Relaxed structures from a DFT study of interstitial F in amorphous In-Zn oxide (In:Zn = 1:1)

They can include metastable forms and reference structures, such as a clean host or a free molecule. Learned potentials proposed many of the starting structures, and made any amorphous part.

A periodic cell (FIn36O90Zn36, charge -1), relaxed in r2SCAN:
163
Lattice="12.7562 0 0 0 12.7562 0 0 0 12.7562" pbc="T T T"
O 0.463 7.135 0.208
In 9.004 0.937 0.323
In 8.4 5.996 0.321
In 4.742 7.612 0.309
O 10.93 12.312 0.311
O 6.873 1.623 0.564
O 2.111 3.756 0.571
O 3.958 11.101 0.688
O 3.481 1.038 0.879
Zn 4.08 4.337 0.947
O 6.937 7.406 0.884
In 5.482 12.705 0.914
In 10.851 4.142 1.062
In 11.135 10.338 1.064
In 2.067 12.204 1.117
O 10.474 2.131 1.179
O 3.588 6.117 1.237
O 10.456 6.252 1.171
O 0.674 10.471 1.177
O 6.672 10.905 1.207
O 9.222 9.503 1.257
Zn 11.778 0.735 1.621
O 7.632 4.69 1.735
Zn 6.765 3.008 1.896
O 0.837 1.236 1.977
O 8.688 0.287 2.225
Zn 5.042 10.19 2.213
In 12.619 6.747 2.288
O 4.805 8.266 2.328
O 4.872 3.311 2.378
O 12.616 4.576 2.379
O 11.761 8.66 2.355
In 1.5 3.303 2.488
In 8.285 11.066 2.617
Zn 3.903 1.675 2.72
O 1.602 7.787 3.028
O 5.071 0.204 3.071
In 6.694 7.435 3.072
In 0.896 9.716 3.131
In 3.386 6.845 3.24
O 10.343 10.68 3.219
O 10.158 3.72 3.252
In 9.813 8.579 3.29
O 1.992 11.644 3.333
Zn 8.572 4.843 3.4
O 8.707 6.806 3.445
In 9.621 1.667 3.5
O 7.662 9.267 3.518
O 11.465 0.411 3.618
O 7.478 2.346 3.638
O 2.583 4.696 3.869
O 2.487 1.953 4.031
Zn 4.569 4.23 4.026
O 5.239 6.062 4.004
Zn 6.649 0.578 4.082
In 0.759 0.656 4.101
O 4.921 10.339 4.115
O 11.93 6.474 4.278
Zn 3.763 11.783 4.348
In 11.689 4.459 4.427
O 7.708 11.815 4.564
Zn 11.224 11.446 4.719
O 0.096 2.733 4.988
O 12.704 9.717 4.969
O 8.239 4.861 5.323
In 6.646 9.978 5.267
Zn 8.832 6.769 5.484
Zn 11.9 7.96 5.501
O 9.999 8.391 5.511
O 9.526 1.555 5.603
In 7.113 3.134 5.553
In 2.157 3.385 5.631
O 6.813 7.783 5.588
O 4.859 3.273 5.677
O 3.362 7.567 5.732
Zn 5.13 6.683 5.863
O 0.513 12.352 5.933
O 6.705 1.077 6.117
O 3.663 12.644 6.11
Zn 11.242 2.221 6.229
Zn 4.76 1.444 6.305
Zn 1.108 10.405 6.296
Zn 1.787 6.826 6.426
In 8.563 12.553 6.416
O 10.977 4.216 6.455
O 10.504 11.475 6.516
O 1.55 4.954 6.803
O 8.059 10.495 6.898
Zn 1.975 0.333 6.982
Zn 9.79 9.629 7.037
O 5.386 10.054 6.996
O 12.641 7.118 7.122
Zn 3.921 8.756 7.25
O 2.138 2.236 7.446
Zn 9.212 4.408 7.394
Zn 12.373 5.134 7.389
Zn 7.28 7.185 7.369
O 2.683 10.313 7.351
O 7.403 3.461 7.582
O 9.048 6.36 7.59
O 5.581 6.303 7.725
O 11.532 1.362 7.91
O 0.048 10.067 8.014
In 4.395 11.627 8.025
In 11.952 11.998 7.954
O 4.919 0.999 8.311
Zn 6.894 10.011 8.313
Zn 6.835 1.676 8.361
F 2.215 6.901 8.423
O 8.31 0.386 8.522
In 6.02 4.545 8.722
O 1.086 12.723 8.742
Zn 2.049 4.849 8.802
Zn 3.6 2.242 8.92
In 12.22 8.187 8.889
O 10.268 8.997 8.912
O 0.138 4.146 9.029
O 3.953 4.144 9.03
O 7.484 8.33 8.965
In 0.507 2.061 9.065
Zn 1.752 10.244 9.082
O 9.708 3.518 9.248
O 4.231 8.533 9.209
In 10.03 1.335 9.488
O 5.932 11.123 9.5
In 9.16 7.135 9.578
O 3.215 11.298 9.91
O 11.018 12.035 9.892
O 6.621 2.867 10.031
O 7.342 5.724 10.012
O 11.225 6.537 10.049
In 5.909 7.507 9.978
O 1.064 8.725 10.201
O 2.316 1.944 10.395
In 2.85 7.508 10.397
In 7.436 12.222 10.428
In 11.288 4.202 10.467
Zn 10.299 10.293 10.496
Zn 2.108 12.748 10.478
Zn 8.202 3.897 10.56
O 11.781 1.94 10.659
O 2.145 5.539 10.735
Zn 3.926 4.68 10.943
O 8.679 1.038 11.101
O 4.673 6.453 11.247
O 8.539 10.648 11.217
In 4.567 10.613 11.348
Zn 12.016 0.069 11.47
Zn 5.942 2.033 11.622
O 5.643 12.718 11.555
O 9.05 7.545 11.681
O 5.859 8.976 11.676
O 11.556 9.316 11.918
O 9.376 4.409 11.994
O 1.068 12.343 11.998
O 4.548 3.319 12.089
In 11.197 7.135 12.134
O 3.083 8.812 12.09
O 12.121 4.746 12.229
Zn 2.819 2.257 12.255
In 0.992 9.123 12.332
Zn 1.215 5.277 12.423
In 7.755 9.248 12.594

A periodic cell (FIn36O90Zn36, charge -1), relaxed in HSE06:
163
Lattice="12.7562 0 0 0 12.7562 0 0 0 12.7562" pbc="T T T"
O 0.431 7.107 0.218
In 9.001 0.954 0.337
In 8.399 5.993 0.33
In 4.732 7.622 0.295
O 10.941 12.293 0.327
O 6.878 1.627 0.577
O 2.105 3.75 0.588
O 3.97 11.106 0.669
O 3.48 1.023 0.886
O 6.94 7.41 0.864
In 5.485 12.714 0.921
In 10.852 4.139 1.042
Zn 4.072 4.319 0.956
In 11.132 10.323 1.066
In 2.076 12.188 1.111
O 10.482 2.139 1.152
O 3.618 6.113 1.229
O 10.449 6.235 1.154
O 0.681 10.441 1.166
O 6.683 10.932 1.22
O 9.214 9.515 1.258
Zn 11.769 0.738 1.631
O 7.616 4.704 1.742
Zn 6.76 3.015 1.917
O 0.835 1.238 1.985
O 8.719 0.287 2.229
Zn 5.063 10.198 2.213
In 12.611 6.742 2.294
O 4.809 8.275 2.301
O 4.865 3.31 2.394
O 12.602 4.574 2.366
O 11.746 8.648 2.362
In 1.475 3.299 2.491
In 8.289 11.072 2.622
Zn 3.899 1.671 2.726
In 6.688 7.445 3.035
O 1.607 7.781 3.003
O 5.081 0.21 3.071
In 0.895 9.702 3.12
O 10.154 3.703 3.246
In 3.39 6.853 3.196
O 10.338 10.672 3.22
In 9.798 8.59 3.291
O 1.994 11.63 3.31
Zn 8.579 4.849 3.396
O 8.69 6.821 3.429
In 9.621 1.661 3.515
O 7.648 9.269 3.513
O 11.472 0.412 3.623
O 7.494 2.344 3.651
O 2.562 4.684 3.87
O 2.47 1.956 4.033
Zn 4.543 4.247 4.034
O 5.222 6.093 3.984
In 0.767 0.64 4.081
Zn 6.66 0.58 4.091
O 4.935 10.342 4.116
O 11.96 6.45 4.28
In 11.668 4.453 4.416
Zn 3.771 11.78 4.351
O 7.716 11.811 4.567
Zn 11.219 11.453 4.719
O 0.078 2.743 4.969
O 12.734 9.7 4.958
O 8.241 4.859 5.321
In 6.649 9.979 5.268
Zn 8.777 6.799 5.471
Zn 11.9 7.948 5.493
O 10.004 8.39 5.494
O 9.545 1.524 5.6
In 7.111 3.14 5.554
In 2.094 3.381 5.618
O 6.834 7.792 5.614
O 4.912 3.267 5.652
Zn 5.13 6.709 5.847
O 3.362 7.589 5.757
O 0.524 12.36 5.912
O 6.726 1.08 6.124
O 3.67 12.649 6.112
Zn 11.242 2.218 6.242
Zn 4.774 1.447 6.306
Zn 1.097 10.418 6.308
O 10.983 4.214 6.448
Zn 1.802 6.813 6.438
In 8.565 12.551 6.422
O 10.514 11.477 6.527
O 1.55 4.949 6.804
O 8.06 10.502 6.894
Zn 1.974 0.339 6.974
Zn 9.789 9.631 7.023
O 5.388 10.076 6.995
O 12.641 7.127 7.13
Zn 3.918 8.78 7.258
O 2.128 2.243 7.431
Zn 9.209 4.43 7.375
Zn 12.377 5.138 7.387
Zn 7.257 7.165 7.407
O 2.686 10.341 7.365
O 7.403 3.468 7.579
O 9.04 6.375 7.599
O 5.568 6.278 7.703
O 11.534 1.352 7.921
O 0.05 10.075 8.025
In 4.401 11.637 8.028
In 11.95 11.997 7.971
O 4.915 1.002 8.307
Zn 6.891 10.013 8.308
Zn 6.844 1.681 8.361
F 2.201 6.891 8.441
O 8.322 0.389 8.533
In 6.019 4.544 8.71
O 1.082 12.729 8.739
Zn 2.054 4.845 8.811
Zn 3.589 2.244 8.914
In 12.224 8.19 8.889
O 10.279 8.992 8.909
O 0.14 4.134 9.028
O 3.965 4.141 9.036
O 7.474 8.336 8.983
In 0.505 2.053 9.069
Zn 1.764 10.238 9.091
O 4.23 8.512 9.214
O 9.718 3.514 9.253
In 10.033 1.332 9.498
O 5.944 11.146 9.495
In 9.162 7.152 9.574
O 3.231 11.301 9.925
O 11.024 12.029 9.898
O 6.628 2.874 10.032
O 7.325 5.736 9.983
In 5.909 7.521 9.995
O 11.215 6.545 10.055
O 1.059 8.72 10.208
O 2.311 1.941 10.389
In 2.852 7.508 10.404
In 7.453 12.213 10.437
Zn 8.205 3.931 10.537
In 11.292 4.192 10.453
Zn 10.3 10.287 10.498
Zn 2.1 12.743 10.477
O 11.779 1.936 10.648
O 2.157 5.545 10.745
Zn 3.94 4.688 10.942
O 8.702 0.999 11.118
O 4.684 6.463 11.248
O 8.529 10.623 11.204
In 4.599 10.653 11.349
Zn 12.011 0.068 11.484
Zn 5.954 2.046 11.631
O 5.673 12.71 11.57
O 9.04 7.536 11.676
O 5.851 8.998 11.685
O 11.554 9.294 11.936
O 9.354 4.42 12.002
O 1.076 12.388 12.018
O 4.535 3.313 12.088
In 11.178 7.127 12.13
O 3.059 8.775 12.104
O 12.11 4.718 12.21
Zn 2.809 2.251 12.263
In 0.983 9.072 12.347
Zn 1.2 5.255 12.411
In 7.76 9.243 12.592

A periodic cell (In36O90Zn36), relaxed in r2SCAN:
162
Lattice="12.7562 0 0 0 12.7562 0 0 0 12.7562" pbc="T T T"
O 0.486 7.144 0.163
In 8.992 0.957 0.327
In 8.39 5.98 0.278
In 4.749 7.641 0.294
O 10.917 12.348 0.312
O 6.854 1.638 0.56
O 2.112 3.807 0.55
O 3.94 11.116 0.701
O 6.944 7.405 0.845
O 3.47 1.051 0.872
Zn 4.09 4.379 0.93
In 5.479 12.72 0.915
In 10.855 4.181 1.087
O 10.408 6.256 1.143
In 11.127 10.357 1.061
In 2.044 12.231 1.109
O 10.426 2.174 1.242
O 9.221 9.509 1.234
O 0.61 10.495 1.193
O 6.665 10.91 1.189
O 3.611 6.154 1.252
Zn 11.774 0.775 1.607
O 7.65 4.705 1.742
Zn 6.753 3.037 1.883
O 0.826 1.304 1.958
O 8.671 0.304 2.235
Zn 5.047 10.216 2.218
In 0.069 6.789 2.299
O 4.882 8.293 2.308
O 4.855 3.33 2.362
O 12.64 4.669 2.387
O 11.776 8.574 2.412
In 1.527 3.361 2.488
In 8.29 11.071 2.592
Zn 3.906 1.683 2.711
O 1.744 7.937 2.885
In 6.75 7.419 3.035
O 5.078 0.215 3.066
In 0.891 9.783 3.146
In 3.481 6.937 3.245
O 10.378 10.685 3.183
O 10.238 3.791 3.309
In 9.816 8.594 3.272
O 1.983 11.701 3.314
Zn 8.591 4.832 3.409
In 9.642 1.715 3.487
O 8.763 6.797 3.461
O 7.686 9.265 3.51
O 11.469 0.442 3.603
O 7.494 2.382 3.62
O 2.571 4.756 3.921
Zn 6.688 0.59 4.037
O 2.494 1.999 4.011
Zn 4.559 4.248 4.011
O 5.306 6.047 3.965
In 0.756 0.716 4.095
O 4.89 10.337 4.12
Zn 3.756 11.808 4.33
In 11.794 4.518 4.461
O 12.672 6.435 4.546
O 7.703 11.803 4.546
Zn 11.222 11.491 4.697
O 0.138 2.765 5.023
O 12.696 9.729 4.969
In 6.628 9.968 5.25
O 8.24 4.855 5.333
In 7.097 3.138 5.541
Zn 8.802 6.772 5.491
O 10.059 8.339 5.493
O 9.537 1.569 5.591
O 3.307 7.454 5.584
O 6.815 7.775 5.566
Zn 11.941 7.977 5.582
O 4.809 3.268 5.669
In 2.226 3.39 5.672
Zn 1.587 6.603 5.77
Zn 5.136 6.63 5.828
O 0.493 12.384 5.915
O 6.701 1.077 6.08
O 3.639 12.641 6.103
Zn 11.237 2.271 6.241
Zn 4.765 1.423 6.294
Zn 1.069 10.445 6.297
In 8.56 12.555 6.39
O 11.019 4.287 6.452
O 10.488 11.467 6.489
O 1.652 5.011 6.87
O 8.039 10.479 6.871
Zn 1.955 0.355 6.975
Zn 9.775 9.624 7.002
O 5.347 9.974 6.989
Zn 3.818 8.714 7.055
O 12.707 7.134 7.222
O 2.659 10.291 7.306
Zn 9.216 4.417 7.369
Zn 7.256 7.186 7.356
O 2.141 2.251 7.479
Zn 12.401 5.194 7.452
O 7.412 3.429 7.565
O 9.026 6.368 7.593
O 5.589 6.237 7.664
O 11.51 1.37 7.907
In 11.925 12.011 7.943
O 0.013 10.083 8.021
In 4.373 11.583 7.993
O 4.921 0.959 8.293
Zn 6.831 1.649 8.34
Zn 6.884 10.003 8.293
O 8.302 0.361 8.508
In 6.024 4.503 8.691
O 1.072 12.725 8.728
Zn 2.067 4.729 8.759
Zn 3.611 2.179 8.949
In 12.137 8.208 8.905
O 10.196 9.008 8.901
O 0.122 4.12 9.035
O 3.965 4.094 9.03
O 4.007 8.223 8.985
O 7.407 8.309 8.966
Zn 1.741 10.194 9.045
In 0.481 2.041 9.086
O 9.693 3.514 9.223
In 10.008 1.332 9.487
O 5.905 11.1 9.482
In 9.104 7.129 9.585
In 5.796 7.469 9.892
O 3.201 11.238 9.885
O 10.998 12.037 9.883
O 6.61 2.835 10.011
O 7.281 5.71 10.011
O 11.179 6.536 10.066
O 1.035 8.674 10.162
O 2.31 1.907 10.411
In 2.778 7.494 10.447
In 7.41 12.218 10.41
Zn 8.181 3.881 10.536
In 11.25 4.204 10.469
Zn 10.26 10.309 10.476
Zn 2.093 12.703 10.455
O 2.098 5.532 10.594
O 11.757 1.928 10.671
Zn 3.928 4.68 10.909
O 8.658 1.027 11.101
O 4.604 6.464 11.249
O 8.508 10.647 11.204
In 4.559 10.666 11.379
Zn 12.005 0.054 11.462
Zn 5.934 2.044 11.619
O 5.81 8.969 11.612
O 5.62 12.713 11.55
O 9.03 7.561 11.667
O 11.554 9.331 11.915
O 9.363 4.392 11.96
O 1.056 12.258 11.973
O 4.541 3.34 12.081
In 11.184 7.151 12.147
O 3.055 8.846 12.064
O 12.112 4.729 12.228
Zn 2.816 2.276 12.257
In 0.971 9.176 12.319
Zn 1.19 5.272 12.352
In 7.738 9.233 12.559
